Relaxed crystal structures

Ho3Co2Al5 (P4/mbm), relaxed in r2SCAN:
{"group": "P4/mbm", "cell": {"a": 9.46, "c": 4.056}, "sites": [["Ho", "2a", 0, 0, 0], ["Ho", "4g", 0.1757, 0.6757, 0], ["Co", "4g", 0.3833, 0.8833, 0], ["Al", "2c", 0, 0.5, 0.5], ["Al", "8j", 0.0685, 0.2284, 0.5]]}
